Relaxed structures from a DFT study of an adatom of Ag on free-standing monolayer 1T-SnS2

They can include metastable forms and reference structures, such as a clean host or a free molecule. Learned potentials proposed many of the starting structures, and made any amorphous part.

A slab (AgS72Sn36, charge +2, net moment 1 μB), relaxed in r2SCAN+rVV10:
109
Lattice="21.931 0 0 -10.9655 18.9928 0 0 0 19" pbc="T T F"
S 1.833 1.059 7.289
S 5.488 1.08 7.312
S 9.133 1.06 7.312
S 12.788 1.061 7.301
S 16.446 1.065 7.287
S 20.101 1.081 7.284
S -0.015 4.217 7.306
S 3.678 4.214 7.314
S 7.336 4.236 7.297
S 10.97 4.227 7.314
S 14.608 4.232 7.305
S 18.242 4.248 7.276
S -1.828 7.388 7.319
S 1.829 7.374 7.32
S 5.484 7.38 7.315
S 9.145 7.387 7.316
S 12.789 7.384 7.32
S 16.436 7.393 7.316
S -0.003 10.543 7.319
S 3.649 10.539 7.306
S 7.313 10.545 7.305
S 10.968 10.534 7.308
S 14.62 10.537 7.317
S -3.657 10.55 7.327
S -5.482 13.715 7.318
S -1.836 13.717 7.318
S 1.816 13.708 7.296
S 5.482 13.714 7.288
S 9.144 13.71 7.29
S 12.799 13.672 7.276
S -7.321 16.87 7.303
S -3.665 16.889 7.317
S -0.013 16.882 7.302
S 3.653 16.883 7.285
S 7.32 16.888 7.281
S 10.986 16.867 7.283
Sn 1.83 3.189 8.726
Sn 20.034 3.203 8.716
Sn 12.791 15.747 8.713
Sn 5.48 15.825 8.747
Sn -7.288 18.983 8.723
Sn 7.294 18.989 8.75
Sn 10.943 18.98 8.696
Sn 7.327 0 8.79
Sn 5.547 3.202 8.755
Sn 9.155 3.17 8.779
Sn 12.792 3.166 8.78
Sn 16.428 3.169 8.761
Sn -0.007 6.348 8.791
Sn 3.663 6.345 8.793
Sn 7.323 6.344 8.781
Sn 10.968 6.333 8.8
Sn 14.619 6.336 8.798
Sn 18.261 6.35 8.775
Sn -5.481 9.497 8.794
Sn -1.831 9.503 8.795
Sn 1.826 9.502 8.792
Sn 5.482 9.5 8.772
Sn 9.138 9.495 8.783
Sn 12.795 9.492 8.8
Sn 10.958 12.642 8.764
Sn 14.63 12.639 8.776
Sn -3.651 12.656 8.795
Sn -0.001 12.661 8.783
Sn 3.652 12.663 8.755
Sn 7.306 12.661 8.756
Sn -5.472 15.813 8.788
Sn -1.824 15.823 8.787
Sn 1.828 15.824 8.75
Sn 9.126 15.815 8.751
Sn 0.003 18.99 8.767
Sn 3.653 18.989 8.751
S 0.019 2.091 10.235
S 3.631 2.096 10.247
S 7.307 2.116 10.247
S 10.967 2.105 10.249
S 14.625 2.102 10.236
S 18.285 2.111 10.218
S -1.833 5.256 10.236
S 1.826 5.254 10.238
S 5.487 5.269 10.249
S 16.455 5.265 10.246
S 1.837 11.616 10.247
S 5.483 11.613 10.236
S 9.133 11.615 10.24
S 12.788 11.618 10.248
S -7.33 14.779 10.235
S 0.012 14.778 10.245
S 3.66 14.777 10.226
S 7.311 14.777 10.222
S 10.971 14.781 10.219
S -5.502 17.947 10.235
S 1.833 17.936 10.232
S 5.486 17.937 10.22
S 9.154 17.948 10.205
S -9.144 17.963 10.234
S 9.135 5.273 10.254
S 12.796 5.271 10.257
S -3.653 8.436 10.261
S 0.002 8.44 10.26
S 3.657 8.445 10.255
S 7.307 8.445 10.252
S 10.962 8.446 10.259
S 14.623 8.443 10.264
S -5.486 11.611 10.261
S -1.821 11.611 10.26
S -3.655 14.776 10.258
S -1.823 17.938 10.251
Ag 1.805 1.037 11.724

A slab (AgS72Sn36, charge +2, net moment 1 μB), relaxed in r2SCAN+rVV10:
109
Lattice="21.931 0 0 -10.9655 18.9928 0 0 0 19" pbc="T T F"
S 1.819 1.058 7.284
S 5.487 1.084 7.28
S 9.143 1.069 7.294
S 12.798 1.066 7.321
S 16.448 1.063 7.331
S 20.091 1.08 7.318
S -0.029 4.215 7.318
S 3.672 4.22 7.309
S 10.981 4.236 7.333
S 14.613 4.229 7.346
S 18.242 4.238 7.316
S 7.348 4.252 7.29
S -1.836 7.378 7.329
S 1.824 7.373 7.328
S 5.486 7.389 7.336
S 9.153 7.393 7.347
S 16.434 7.384 7.343
S -3.663 10.539 7.316
S 0.004 10.536 7.313
S 3.66 10.541 7.333
S 10.963 10.53 7.344
S 14.612 10.526 7.328
S -5.494 13.704 7.289
S -1.829 13.711 7.287
S 1.84 13.708 7.302
S 5.492 13.715 7.332
S 9.134 13.709 7.333
S 12.782 13.666 7.285
S -7.335 16.863 7.277
S -3.665 16.887 7.276
S 0.003 16.885 7.29
S 3.668 16.885 7.315
S 7.316 16.888 7.328
S 10.972 16.865 7.306
S 12.795 7.381 7.355
S 7.314 10.546 7.351
Sn 1.823 3.189 8.723
Sn 5.551 3.203 8.721
Sn 12.793 15.746 8.717
Sn -5.473 15.814 8.743
Sn -1.827 15.824 8.745
Sn -7.288 18.978 8.687
Sn -3.641 18.988 8.745
Sn 10.941 18.981 8.72
Sn 18.257 -0.001 8.801
Sn 9.156 3.169 8.777
Sn 12.792 3.166 8.811
Sn 16.428 3.169 8.805
Sn 20.036 3.202 8.763
Sn -0.01 6.344 8.801
Sn 3.661 6.346 8.799
Sn 7.324 6.349 8.797
Sn 10.965 6.335 8.834
Sn 14.615 6.332 8.835
Sn 18.261 6.343 8.803
Sn -1.829 9.499 8.782
Sn 1.828 9.501 8.801
Sn 5.484 9.502 8.815
Sn 9.134 9.496 8.825
Sn 12.788 9.491 8.829
Sn 16.446 9.494 8.803
Sn 10.955 12.637 8.793
Sn 14.626 12.641 8.77
Sn -3.653 12.661 8.756
Sn 0.001 12.662 8.756
Sn 3.654 12.659 8.794
Sn 7.304 12.654 8.814
Sn 1.825 15.822 8.759
Sn 5.477 15.821 8.802
Sn 9.125 15.811 8.796
Sn 0 18.988 8.762
Sn 3.65 18.99 8.787
S 0.025 2.093 10.246
S 3.633 2.087 10.231
S 7.296 2.105 10.223
S 1.828 5.25 10.242
S 5.483 5.251 10.248
S -5.477 11.619 10.249
S -1.83 11.615 10.24
S -7.315 14.782 10.219
S -3.659 14.778 10.218
S -0.01 14.775 10.228
S 10.986 14.781 10.244
S -5.502 17.945 10.197
S -1.837 17.933 10.221
S 1.817 17.931 10.244
S 9.159 17.946 10.24
S -9.131 17.963 10.229
S 10.955 2.096 10.256
S 14.618 2.1 10.274
S 18.282 2.113 10.262
S -1.829 5.266 10.261
S 9.125 5.26 10.271
S 12.788 5.268 10.292
S 16.453 5.271 10.282
S -3.65 8.446 10.27
S -0.004 8.443 10.264
S 3.648 8.436 10.273
S 7.303 8.434 10.286
S 10.96 8.444 10.297
S 14.624 8.448 10.289
S 1.813 11.615 10.255
S 5.471 11.611 10.278
S 9.139 11.614 10.284
S 12.8 11.623 10.266
S 3.639 14.776 10.256
S 7.31 14.776 10.271
S 5.479 17.936 10.265
Ag 1.852 1.038 11.724

A slab (AgS72Sn36, charge +1), relaxed in r2SCAN+rVV10:
109
Lattice="21.931 0 0 -10.9655 18.9928 0 0 0 19" pbc="T T F"
S 16.43 1.049 7.302
S 20.127 1.047 7.299
S 1.861 1.072 7.286
S 5.494 1.061 7.315
S 9.134 1.062 7.318
S 12.765 1.076 7.293
S 0.007 4.219 7.305
S 3.667 4.225 7.312
S 7.315 4.222 7.325
S 10.96 4.228 7.325
S 14.616 4.221 7.317
S 18.276 4.211 7.307
S -1.826 7.382 7.302
S 1.836 7.384 7.307
S 5.489 7.378 7.317
S 9.142 7.379 7.327
S 12.79 7.385 7.327
S 16.446 7.382 7.312
S 3.665 10.548 7.307
S 7.316 10.516 7.297
S 10.965 10.547 7.324
S -3.656 10.551 7.303
S 0.006 10.552 7.299
S 14.616 10.552 7.316
S -5.486 13.72 7.309
S -1.824 13.721 7.302
S 1.841 13.723 7.302
S 5.505 13.703 7.302
S 9.126 13.701 7.309
S 12.785 13.721 7.315
S -7.307 16.887 7.311
S -3.654 16.888 7.312
S 0.002 16.89 7.307
S 3.655 16.906 7.3
S 7.314 16.882 7.289
S 10.973 16.902 7.303
Sn 0.066 0.037 8.734
Sn 14.56 0.037 8.737
Sn 18.279 0.024 8.716
Sn 7.313 12.589 8.742
Sn 5.465 15.816 8.717
Sn 9.161 15.816 8.72
Sn 3.679 0.004 8.776
Sn 7.313 0.001 8.785
Sn 10.947 0.004 8.778
Sn -1.819 3.18 8.769
Sn 1.844 3.182 8.772
Sn 5.49 3.169 8.788
Sn 9.136 3.168 8.795
Sn 12.781 3.182 8.785
Sn 16.445 3.18 8.776
Sn -3.653 6.337 8.771
Sn 0.003 6.337 8.769
Sn 3.659 6.331 8.782
Sn 7.313 6.326 8.795
Sn 10.967 6.331 8.799
Sn 14.622 6.337 8.786
Sn -5.479 9.498 8.775
Sn -1.827 9.498 8.765
Sn 1.826 9.493 8.769
Sn 5.478 9.476 8.779
Sn 9.148 9.476 8.79
Sn 12.8 9.493 8.79
Sn 3.648 12.65 8.77
Sn 10.978 12.65 8.784
Sn -7.303 12.66 8.779
Sn -3.653 12.66 8.769
Sn -0.002 12.659 8.764
Sn -9.12 15.826 8.777
Sn -5.475 15.826 8.776
Sn -1.83 15.826 8.772
Sn 1.815 15.826 8.769
S 0.004 2.103 10.229
S 3.653 2.109 10.244
S 14.624 2.1 10.237
S 18.28 2.091 10.223
S -1.826 5.274 10.238
S 1.825 5.278 10.244
S 16.456 5.273 10.246
S -3.649 8.442 10.238
S 0 8.444 10.235
S 3.651 8.445 10.246
S -5.477 11.608 10.242
S -1.823 11.607 10.233
S 1.829 11.61 10.235
S 5.49 11.611 10.234
S 9.131 11.612 10.243
S -7.309 14.773 10.246
S -3.651 14.769 10.24
S 0.006 14.77 10.236
S 3.673 14.782 10.221
S 7.312 14.796 10.234
S 10.951 14.785 10.23
S -9.142 17.946 10.233
S -5.481 17.934 10.249
S -1.824 17.932 10.248
S 1.837 17.941 10.232
S 5.504 17.927 10.231
S 9.122 17.929 10.231
S 7.311 2.107 10.257
S 10.971 2.106 10.252
S 5.48 5.277 10.257
S 9.14 5.276 10.265
S 12.801 5.276 10.261
S 7.309 8.446 10.254
S 10.971 8.445 10.264
S 14.629 8.444 10.252
S 12.796 11.612 10.253
Ag 7.315 16.886 11.714

A slab (AgS72Sn36, charge +1), relaxed in r2SCAN+rVV10:
109
Lattice="21.931 0 0 -10.9655 18.9928 0 0 0 19" pbc="T T F"
S 1.874 1.082 7.224
S 20.056 1.084 7.228
S 10.967 16.83 7.223
S 5.507 1.065 7.276
S 9.145 1.055 7.303
S 12.789 1.056 7.307
S 16.425 1.068 7.284
S -0.002 4.204 7.304
S 3.676 4.234 7.272
S 7.325 4.226 7.285
S 10.968 4.221 7.299
S 14.61 4.228 7.299
S 18.254 4.236 7.286
S -1.827 7.384 7.314
S 1.824 7.384 7.305
S 5.486 7.39 7.291
S 9.142 7.384 7.29
S 12.795 7.384 7.3
S 16.446 7.39 7.31
S 7.309 10.547 7.291
S 10.969 10.537 7.285
S 14.626 10.546 7.304
S -3.654 10.552 7.319
S -0.002 10.552 7.318
S 3.652 10.553 7.305
S -5.483 13.72 7.313
S -1.828 13.717 7.322
S 1.826 13.719 7.317
S 5.483 13.722 7.303
S 9.137 13.693 7.271
S 12.798 13.692 7.276
S -7.324 16.891 7.304
S -3.657 16.881 7.312
S 0 16.882 7.317
S 3.658 16.885 7.311
S 7.325 16.894 7.302
Sn 0 0 8.527
Sn 3.698 0.023 8.724
Sn 18.233 0.023 8.729
Sn 1.869 3.192 8.723
Sn 5.509 3.181 8.743
Sn 20.064 3.192 8.731
Sn 10.966 12.632 8.743
Sn 9.136 15.779 8.721
Sn 12.796 15.779 8.724
Sn 7.327 0.002 8.767
Sn 10.966 0 8.778
Sn 14.605 0.001 8.772
Sn 9.146 3.169 8.764
Sn 12.786 3.169 8.772
Sn 16.423 3.18 8.758
Sn -3.663 6.344 8.775
Sn 0.001 6.341 8.776
Sn 3.665 6.345 8.758
Sn 7.318 6.336 8.756
Sn 10.966 6.331 8.765
Sn 14.615 6.336 8.773
Sn -5.482 9.497 8.781
Sn -1.826 9.5 8.785
Sn 1.828 9.501 8.776
Sn 5.483 9.497 8.762
Sn 9.137 9.488 8.756
Sn 12.795 9.488 8.765
Sn -7.302 12.647 8.768
Sn 7.304 12.647 8.756
Sn -3.651 12.661 8.786
Sn 0.001 12.662 8.788
Sn 3.652 12.661 8.775
Sn -5.474 15.823 8.779
Sn -1.824 15.825 8.785
Sn 1.825 15.825 8.783
Sn 5.475 15.823 8.773
S 0.002 2.061 10.159
S 3.651 2.109 10.2
S 7.306 2.114 10.226
S 10.964 2.112 10.24
S 14.624 2.111 10.235
S 18.283 2.106 10.21
S -1.827 5.26 10.23
S 1.833 5.26 10.221
S 5.483 5.274 10.22
S 9.136 5.277 10.229
S 12.792 5.277 10.237
S 16.449 5.272 10.237
S -3.654 8.439 10.25
S 0.004 8.436 10.248
S 3.658 8.439 10.234
S 7.311 8.442 10.226
S 10.963 8.443 10.229
S 14.618 8.443 10.242
S -5.486 11.609 10.248
S 1.832 11.605 10.248
S 5.487 11.607 10.233
S 9.14 11.609 10.219
S 12.788 11.61 10.226
S -7.327 14.779 10.226
S 3.662 14.773 10.245
S 7.327 14.776 10.219
S 10.965 14.778 10.2
S -5.496 17.95 10.226
S -1.83 17.94 10.246
S 1.831 17.938 10.247
S 5.498 17.946 10.227
S -9.181 17.964 10.159
S 9.183 17.962 10.157
S -1.827 11.606 10.255
S -3.66 14.776 10.252
S 0.001 14.773 10.254
Ag -0.003 0.003 11.777

A slab (AgS72Sn36, net moment 1 μB), relaxed in r2SCAN+rVV10:
109
Lattice="21.931 0 0 -10.9655 18.9928 0 0 0 19" pbc="T T F"
S 1.864 1.073 7.304
S 5.485 1.058 7.331
S 9.134 1.057 7.33
S 12.756 1.072 7.301
S 16.45 1.061 7.307
S 20.101 1.062 7.308
S 0.005 4.222 7.322
S 3.661 4.218 7.328
S 7.309 4.218 7.331
S 10.958 4.217 7.324
S 14.615 4.222 7.319
S 18.276 4.209 7.323
S -1.822 7.389 7.327
S 1.823 7.387 7.328
S 5.485 7.379 7.325
S 9.133 7.379 7.323
S 12.797 7.387 7.322
S 16.443 7.389 7.324
S -0.002 10.544 7.329
S 3.653 10.544 7.322
S 7.309 10.509 7.298
S 10.966 10.546 7.32
S 14.622 10.545 7.327
S -3.655 10.551 7.331
S -5.477 13.719 7.333
S -1.834 13.718 7.332
S 1.834 13.72 7.327
S 5.473 13.713 7.306
S 9.147 13.715 7.308
S 12.785 13.722 7.329
S -7.305 16.883 7.329
S -3.656 16.876 7.334
S -0.007 16.883 7.326
S 3.647 16.874 7.308
S 7.311 16.88 7.316
S 10.972 16.873 7.312
Sn 0.054 0.03 8.749
Sn 14.564 0.03 8.748
Sn 18.275 0.026 8.738
Sn 7.31 12.596 8.745
Sn 5.458 15.812 8.736
Sn 9.161 15.812 8.742
Sn 3.671 0 8.795
Sn 10.948 0 8.793
Sn -1.822 3.174 8.787
Sn 1.836 3.178 8.791
Sn 5.485 3.166 8.802
Sn 9.134 3.166 8.8
Sn 12.783 3.178 8.787
Sn 16.442 3.174 8.785
Sn -3.656 6.332 8.791
Sn 0 6.333 8.793
Sn 3.654 6.329 8.798
Sn 7.31 6.325 8.797
Sn 10.965 6.329 8.793
Sn 14.62 6.333 8.788
Sn -5.482 9.495 8.795
Sn -1.829 9.495 8.796
Sn 1.823 9.492 8.794
Sn 5.475 9.479 8.788
Sn 9.145 9.479 8.785
Sn 12.796 9.492 8.789
Sn 3.648 12.649 8.787
Sn 10.971 12.65 8.789
Sn -7.309 12.659 8.797
Sn -3.656 12.659 8.8
Sn -0.003 12.659 8.797
Sn -9.126 15.826 8.794
Sn -5.48 15.824 8.8
Sn -1.832 15.824 8.799
Sn 1.815 15.826 8.79
Sn -3.656 18.991 8.803
S 14.614 2.123 10.248
S 18.275 2.097 10.243
S 5.474 11.593 10.248
S 9.144 11.592 10.247
S 3.667 14.776 10.244
S 10.953 14.776 10.248
S 0.005 2.123 10.25
S 3.652 2.109 10.261
S 7.311 2.115 10.269
S 10.968 2.109 10.258
S -1.823 5.268 10.26
S 1.822 5.272 10.263
S 5.487 5.273 10.267
S 9.134 5.273 10.264
S 12.797 5.273 10.258
S 16.441 5.268 10.257
S -3.656 8.443 10.262
S -0.001 8.44 10.263
S 3.655 8.445 10.262
S 7.31 8.442 10.254
S 10.965 8.445 10.258
S 14.62 8.439 10.259
S -5.48 11.601 10.265
S -1.832 11.602 10.266
S 1.836 11.602 10.262
S 12.783 11.601 10.261
S -7.314 14.778 10.267
S -3.655 14.769 10.269
S 0.003 14.778 10.265
S 7.309 14.786 10.252
S -9.125 17.935 10.254
S -5.488 17.934 10.269
S -1.823 17.933 10.268
S 1.813 17.935 10.252
S 5.497 17.927 10.252
S 9.122 17.928 10.255
Ag 7.307 16.878 11.702

A slab (AgS72Sn36, net moment 1 μB), relaxed in r2SCAN+rVV10:
109
Lattice="21.931 0 0 -10.9655 18.9928 0 0 0 19" pbc="T T F"
S 1.998 1.154 7.738
S 19.933 1.155 7.738
S 10.966 16.687 7.738
S 9.139 1.063 7.815
S 12.793 1.063 7.814
S 7.308 4.219 7.829
S 10.966 4.221 7.822
S 14.625 4.219 7.83
S -1.824 7.388 7.809
S 1.825 7.388 7.808
S 5.49 7.383 7.813
S 9.139 7.386 7.821
S 12.794 7.386 7.822
S 16.442 7.384 7.815
S -3.659 10.55 7.79
S 3.659 10.549 7.788
S 7.317 10.547 7.813
S 14.616 10.548 7.815
S 0 10.551 7.783
S 10.967 10.556 7.828
S -5.479 13.72 7.81
S -1.829 13.718 7.784
S 1.829 13.718 7.783
S 5.48 13.719 7.807
S -3.656 16.879 7.81
S 0 16.888 7.789
S 3.656 16.879 7.808
S 5.479 1.052 7.858
S 16.454 1.052 7.859
S 0 4.225 7.868
S 3.651 4.219 7.857
S 18.282 4.219 7.86
S 9.138 13.723 7.856
S 12.795 13.723 7.858
S -7.306 16.881 7.869
S 7.307 16.881 7.867
Sn -0.001 0.002 8.593
Sn 0 12.662 9.244
Sn 10.966 -0.001 9.27
Sn 5.492 3.172 9.313
Sn 9.141 3.168 9.291
Sn 12.791 3.168 9.291
Sn 16.44 3.171 9.315
Sn 7.315 6.332 9.29
Sn 10.966 6.331 9.287
Sn 14.618 6.332 9.291
Sn -3.662 6.355 9.292
Sn 0.001 6.36 9.299
Sn 3.663 6.355 9.29
Sn -5.481 9.497 9.271
Sn -1.828 9.504 9.256
Sn 1.829 9.504 9.254
Sn 5.482 9.497 9.268
Sn 9.14 9.493 9.29
Sn 12.793 9.493 9.291
Sn -7.293 12.644 9.292
Sn 7.294 12.644 9.289
Sn -3.649 12.658 9.256
Sn 3.649 12.657 9.254
Sn 10.966 12.652 9.313
Sn -5.458 15.813 9.301
Sn -1.82 15.825 9.256
Sn 1.821 15.825 9.254
Sn 5.458 15.813 9.297
Sn -3.631 18.988 9.292
Sn 3.632 18.988 9.291
Sn -1.831 3.217 9.367
Sn 1.833 3.217 9.364
Sn -9.096 15.799 9.365
Sn 9.095 15.797 9.363
Sn -7.262 18.972 9.365
Sn 7.265 18.97 9.366
S 10.966 2.106 10.749
S 7.307 8.444 10.748
S 14.625 8.444 10.75
S -3.658 8.467 10.739
S 0.001 8.473 10.738
S 3.659 8.467 10.737
S -5.462 11.592 10.74
S -1.822 11.61 10.719
S 1.823 11.61 10.717
S 5.463 11.591 10.737
S -3.627 14.757 10.739
S 0.001 14.767 10.718
S 3.628 14.756 10.737
S -1.803 17.928 10.739
S 1.805 17.928 10.738
S 3.652 2.109 10.789
S 7.323 2.114 10.765
S 14.609 2.113 10.765
S 18.28 2.108 10.791
S 5.492 5.286 10.764
S 9.141 5.278 10.755
S 12.791 5.278 10.756
S 16.44 5.285 10.766
S -1.851 5.351 10.779
S 1.854 5.351 10.778
S 10.966 8.438 10.755
S 9.135 11.595 10.763
S 12.797 11.595 10.765
S -7.258 14.714 10.779
S 7.258 14.713 10.777
S 10.965 14.777 10.789
S -5.405 17.923 10.779
S 5.406 17.921 10.778
S 0.002 2.425 10.915
S -8.866 17.781 10.915
S 8.868 17.779 10.914
Ag 0.001 0.001 11.262

A slab (AgS72Sn36, charge +1), relaxed in HSE06:
109
Lattice="21.9573 0 0 -10.9787 19.0156 0 0 0 19" pbc="T T F"
S 16.45 1.047 7.285
S 20.147 1.047 7.285
S 1.859 1.074 7.263
S 5.497 1.06 7.284
S 9.142 1.059 7.283
S 12.78 1.074 7.262
S 0.003 4.226 7.29
S 3.665 4.231 7.284
S 7.319 4.226 7.284
S 10.974 4.231 7.283
S 14.637 4.226 7.288
S 18.299 4.218 7.291
S -1.829 7.394 7.296
S 1.831 7.396 7.293
S 5.488 7.389 7.284
S 9.151 7.389 7.283
S 12.809 7.395 7.291
S 16.469 7.394 7.295
S 7.319 10.531 7.262
S -3.659 10.565 7.297
S 0.002 10.566 7.296
S 3.662 10.564 7.29
S 10.978 10.564 7.288
S 14.638 10.566 7.294
S -5.49 13.735 7.295
S -1.827 13.735 7.295
S 1.838 13.739 7.291
S 5.508 13.723 7.285
S 9.131 13.723 7.285
S 12.801 13.739 7.29
S -7.318 16.906 7.289
S -3.659 16.904 7.292
S 0 16.905 7.289
S 3.66 16.925 7.285
S 7.32 16.904 7.269
S 10.98 16.925 7.285
Sn 0.064 0.038 8.698
Sn 3.681 0.005 8.733
Sn 7.32 0.002 8.74
Sn 10.958 0.005 8.733
Sn 14.575 0.038 8.697
Sn 18.299 0.019 8.69
Sn -1.823 3.183 8.739
Sn 1.845 3.186 8.734
Sn 5.495 3.173 8.737
Sn 9.145 3.173 8.736
Sn 12.795 3.187 8.732
Sn 16.463 3.183 8.739
Sn -3.659 6.344 8.744
Sn 0.001 6.345 8.744
Sn 3.661 6.339 8.741
Sn 7.32 6.334 8.737
Sn 10.978 6.339 8.739
Sn 14.638 6.345 8.742
Sn -5.487 9.509 8.747
Sn -1.831 9.509 8.748
Sn 1.826 9.505 8.744
Sn 5.483 9.488 8.733
Sn 9.157 9.488 8.732
Sn 12.813 9.505 8.742
Sn 7.32 12.603 8.697
Sn -7.314 12.675 8.743
Sn -3.659 12.676 8.747
Sn -0.004 12.675 8.745
Sn 3.652 12.667 8.739
Sn 10.988 12.666 8.738
Sn -9.134 15.845 8.738
Sn -5.484 15.845 8.742
Sn -1.834 15.845 8.743
Sn 1.816 15.845 8.739
Sn 5.475 15.838 8.69
Sn 9.165 15.838 8.69
S 0.005 2.104 10.179
S 3.659 2.113 10.185
S 7.32 2.114 10.189
S 10.98 2.113 10.183
S 14.635 2.104 10.178
S 18.298 2.095 10.174
S -1.83 5.279 10.195
S 1.83 5.282 10.194
S 5.49 5.283 10.19
S 9.15 5.283 10.189
S 12.81 5.282 10.192
S 16.469 5.279 10.194
S -3.659 8.45 10.198
S 0.001 8.452 10.198
S 3.661 8.453 10.193
S 7.32 8.453 10.184
S 10.979 8.453 10.192
S 14.639 8.452 10.196
S -5.491 11.622 10.198
S -1.828 11.622 10.199
S 1.834 11.624 10.195
S 5.501 11.623 10.179
S 9.139 11.623 10.178
S 12.805 11.624 10.194
S -7.323 14.792 10.194
S -3.659 14.791 10.197
S 0.005 14.793 10.195
S 3.677 14.8 10.174
S 7.32 14.819 10.186
S 10.963 14.8 10.173
S 5.515 17.946 10.186
S 9.125 17.946 10.186
S -9.155 17.968 10.179
S -5.49 17.96 10.193
S -1.828 17.96 10.192
S 1.837 17.969 10.178
Ag 7.319 16.902 11.738

A slab (AgS72Sn36, charge +1), relaxed in HSE06:
109
Lattice="21.9573 0 0 -10.9787 19.0156 0 0 0 19" pbc="T T F"
S 1.874 1.082 7.208
S 20.084 1.082 7.207
S 10.979 16.852 7.207
S 5.51 1.067 7.257
S 9.153 1.057 7.279
S 12.804 1.057 7.279
S 16.447 1.067 7.257
S 0 4.205 7.286
S 3.679 4.239 7.257
S 7.332 4.233 7.267
S 10.979 4.227 7.275
S 14.626 4.233 7.268
S 18.278 4.239 7.257
S -1.827 7.391 7.287
S 1.827 7.391 7.287
S 5.492 7.399 7.278
S 9.15 7.394 7.274
S 12.807 7.394 7.275
S 16.465 7.399 7.279
S 10.979 10.55 7.267
S -3.659 10.565 7.29
S 0 10.564 7.294
S 3.659 10.565 7.29
S 7.317 10.56 7.278
S 14.64 10.56 7.279
S -5.492 13.739 7.288
S -1.831 13.734 7.295
S 1.83 13.734 7.294
S 5.492 13.738 7.287
S 9.148 13.71 7.256
S 12.81 13.71 7.257
S -7.337 16.913 7.288
S -3.665 16.903 7.288
S 0 16.902 7.29
S 3.664 16.903 7.287
S 7.337 16.913 7.286
Sn 0 0 8.5
Sn 3.7 0.024 8.693
Sn 7.335 0.002 8.729
Sn 10.979 0 8.735
Sn 14.623 0.002 8.728
Sn 18.257 0.023 8.692
Sn 1.87 3.193 8.692
Sn 5.515 3.185 8.71
Sn 9.156 3.173 8.727
Sn 12.801 3.173 8.727
Sn 16.442 3.184 8.71
Sn 20.087 3.193 8.692
Sn 0 6.347 8.739
Sn 7.326 6.344 8.726
Sn 10.979 6.339 8.728
Sn 14.632 6.344 8.727
Sn -3.668 6.352 8.728
Sn 3.669 6.352 8.728
Sn -5.489 9.508 8.735
Sn -1.829 9.512 8.742
Sn 1.829 9.512 8.741
Sn 5.489 9.508 8.734
Sn 9.148 9.5 8.726
Sn 12.81 9.5 8.727
Sn 10.979 12.647 8.709
Sn -7.312 12.663 8.728
Sn -3.656 12.676 8.742
Sn 0 12.677 8.747
Sn 3.657 12.676 8.741
Sn 7.313 12.663 8.727
Sn -5.482 15.842 8.74
Sn -1.827 15.845 8.742
Sn 1.827 15.845 8.742
Sn 5.482 15.842 8.739
Sn 9.149 15.8 8.692
Sn 12.809 15.799 8.692
S 0.001 2.057 10.111
S -9.198 17.988 10.112
S 9.198 17.987 10.111
S 3.656 2.111 10.153
S 7.315 2.115 10.174
S 10.979 2.114 10.183
S 14.642 2.115 10.174
S 18.302 2.111 10.152
S -1.833 5.265 10.173
S 1.833 5.265 10.173
S 5.489 5.278 10.173
S 9.148 5.282 10.178
S 12.809 5.282 10.179
S 16.468 5.278 10.174
S -3.66 8.449 10.188
S 0 8.446 10.193
S 3.66 8.449 10.188
S 7.32 8.451 10.182
S 10.979 8.452 10.178
S 14.637 8.451 10.182
S -5.492 11.622 10.188
S -1.831 11.62 10.196
S 1.831 11.62 10.196
S 5.492 11.622 10.188
S 9.153 11.623 10.173
S 12.805 11.623 10.173
S -7.336 14.796 10.173
S -3.664 14.793 10.194
S 0 14.792 10.196
S 3.664 14.793 10.193
S 7.336 14.796 10.172
S 10.979 14.794 10.152
S -5.503 17.971 10.174
S -1.832 17.961 10.189
S 1.833 17.961 10.188
S 5.503 17.971 10.173
Ag 0.006 0 11.793
